Relaxed crystal structures

Cs2Cu2GeTe4 (Ibam), relaxed in r2SCAN:
{"group": "Ibam", "cell": {"a": 6.174, "b": 12.799, "c": 15.371}, "sites": [["Cs", "8j", 0.2277, 0.3789, 0], ["Cu", "8g", 0, 0.2687, 0.25], ["Ge", "4a", 0, 0, 0.25], ["Te", "16k", 0.2257, 0.1299, 0.1538]]}

Cs2Ag2GeTe4 (Ibam), no spin, relaxed in r2SCAN:
{"group": "Ibam", "cell": {"a": 6.474, "b": 13.201, "c": 15.298}, "sites": [["Cs", "8j", 0.2183, 0.3731, 0], ["Ag", "8g", 0, 0.2767, 0.25], ["Ge", "4a", 0, 0, 0.25], ["Te", "16k", 0.2134, 0.1179, 0.1472]]}

Cs3CuGeTe4 (P212121), relaxed in r2SCAN:
{"group": "P2_12_12_1", "cell": {"a": 8.365, "b": 12.902, "c": 13.816}, "sites": [["Ge", "4a", 0.0625, 0.1262, 0.2882], ["Cu", "4a", 0.0616, 0.3751, 0.2865], ["Te", "4a", 0.9342, 0.2455, 0.4152], ["Te", "4a", 0.2993, 0.2415, 0.2287], ["Te", "4a", 0.1428, 0.9415, 0.3519], ["Te", "4a", 0.1345, 0.561, 0.3471], ["Cs", "4a", 0.5893, 0.0621, 0.3892], ["Cs", "4a", 0.5918, 0.4347, 0.3813], ["Cs", "4a", 0.5916, 0.2479, 0.0127]]}

Cs3CuSnTe4 (P212121), relaxed in r2SCAN:
{"group": "P2_12_12_1", "cell": {"a": 8.549, "b": 12.736, "c": 14.018}, "sites": [["Sn", "4a", 0.0602, 0.1336, 0.2858], ["Cu", "4a", 0.055, 0.3686, 0.2895], ["Te", "4a", 0.9233, 0.2499, 0.4267], ["Te", "4a", 0.3125, 0.2536, 0.2253], ["Te", "4a", 0.1492, 0.933, 0.3464], ["Te", "4a", 0.1404, 0.5563, 0.3541], ["Cs", "4a", 0.5886, 0.0601, 0.3815], ["Cs", "4a", 0.5936, 0.4408, 0.3855], ["Cs", "4a", 0.5919, 0.2467, 0.0088]]}

Cs2TlCuSnTe4 (P212121), relaxed in r2SCAN:
{"group": "P2_12_12_1", "cell": {"a": 8.367, "b": 12.202, "c": 13.717}, "sites": [["Sn", "4a", 0.061, 0.1342, 0.2904], ["Cu", "4a", 0.0616, 0.3676, 0.2949], ["Te", "4a", 0.919, 0.2522, 0.4355], ["Te", "4a", 0.32, 0.2533, 0.2168], ["Te", "4a", 0.1464, 0.9223, 0.3505], ["Te", "4a", 0.1422, 0.5675, 0.3589], ["Cs", "4a", 0.5913, 0.0484, 0.381], ["Cs", "4a", 0.5911, 0.4532, 0.3849], ["Tl", "4a", 0.5961, 0.2507, 0.9867]]}

Cs2TlCuTiTe4 (P212121), relaxed in r2SCAN:
{"group": "P2_12_12_1", "cell": {"a": 8.479, "b": 11.776, "c": 13.86}, "sites": [["Ti", "4a", 0.0528, 0.127, 0.2853], ["Cu", "4a", 0.0455, 0.382, 0.2791], ["Te", "4a", 0.9257, 0.2528, 0.416], ["Te", "4a", 0.285, 0.2503, 0.2132], ["Te", "4a", 0.1568, 0.9368, 0.3594], ["Te", "4a", 0.1499, 0.5716, 0.3505], ["Cs", "4a", 0.5841, 0.0491, 0.389], ["Cs", "4a", 0.5758, 0.444, 0.3816], ["Tl", "4a", 0.5689, 0.2521, 0.977]]}

Cs2TlCuVTe4 (P212121), relaxed in r2SCAN:
{"group": "P2_12_12_1", "cell": {"a": 8.491, "b": 11.592, "c": 13.923}, "sites": [["V", "4a", 0.0498, 0.126, 0.2859], ["Cu", "4a", 0.0407, 0.3809, 0.2774], ["Te", "4a", 0.93, 0.2513, 0.4161], ["Te", "4a", 0.2804, 0.2492, 0.2167], ["Te", "4a", 0.1602, 0.9369, 0.3578], ["Te", "4a", 0.1473, 0.5716, 0.3487], ["Cs", "4a", 0.5851, 0.047, 0.3887], ["Cs", "4a", 0.5788, 0.4466, 0.3816], ["Tl", "4a", 0.5694, 0.2489, 0.9731]]}

CsTl2CuTiTe4 (P212121), relaxed in PBEsol:
{"group": "P2_12_12_1", "cell": {"a": 8.367, "b": 11.462, "c": 12.729}, "sites": [["Ti", "4a", 0.0286, 0.1324, 0.2834], ["Cu", "4a", 0.0516, 0.3854, 0.2784], ["Te", "4a", 0.8792, 0.2695, 0.4144], ["Te", "4a", 0.2762, 0.2461, 0.2124], ["Te", "4a", 0.125, 0.9473, 0.3829], ["Te", "4a", 0.1593, 0.5692, 0.3691], ["Cs", "4a", 0.5563, 0.0466, 0.3624], ["Tl", "4a", 0.5182, 0.4041, 0.4151], ["Tl", "4a", 0.5848, 0.2574, 0.0034]]}

Cs2TlCuGeTe4 (P212121), relaxed in r2SCAN:
{"group": "P2_12_12_1", "cell": {"a": 8.159, "b": 12.164, "c": 13.724}, "sites": [["Ge", "4a", 0.0672, 0.1325, 0.294], ["Cu", "4a", 0.0637, 0.3769, 0.2914], ["Te", "4a", 0.9351, 0.2495, 0.4272], ["Te", "4a", 0.3151, 0.2459, 0.225], ["Te", "4a", 0.1455, 0.9315, 0.3519], ["Te", "4a", 0.1346, 0.5784, 0.3474], ["Cs", "4a", 0.6013, 0.0417, 0.3895], ["Cs", "4a", 0.592, 0.4514, 0.3827], ["Tl", "4a", 0.5964, 0.2499, 0.9786]]}

Cs2TlCuVTe4 (Pna21), relaxed in r2SCAN:
{"group": "Pna2_1", "cell": {"a": 8.488, "b": 13.926, "c": 11.586}, "sites": [["V", "4a", 0.0492, 0.0339, 0.126], ["Cu", "4a", 0.042, 0.0286, 0.3807], ["Te", "4a", 0.9306, 0.1658, 0.2493], ["Te", "4a", 0.2812, 0.9664, 0.2495], ["Te", "4a", 0.1606, 0.1048, 0.9368], ["Te", "4a", 0.1468, 0.1015, 0.5715], ["Cs", "4a", 0.5835, 0.1345, 0.0487], ["Cs", "4a", 0.5804, 0.1355, 0.4479], ["Tl", "4a", 0.5689, 0.7233, 0.2545]]}

Cs2TlCuVTe4 (C2), relaxed in r2SCAN:
{"group": "C2", "cell": {"a": 6.237, "b": 14.967, "c": 7.975, "beta": 95.62}, "sites": [["V", "2a", 0, 0, 0], ["Cu", "2a", 0, 0.5005, 0], ["Tl", "2b", 0, 0.0223, 0.5], ["Te", "4c", 0.2683, 0.0966, 0.1867], ["Te", "4c", 0.2236, 0.9049, 0.8082], ["Cs", "4c", 0.2273, 0.2515, 0.7763]]}
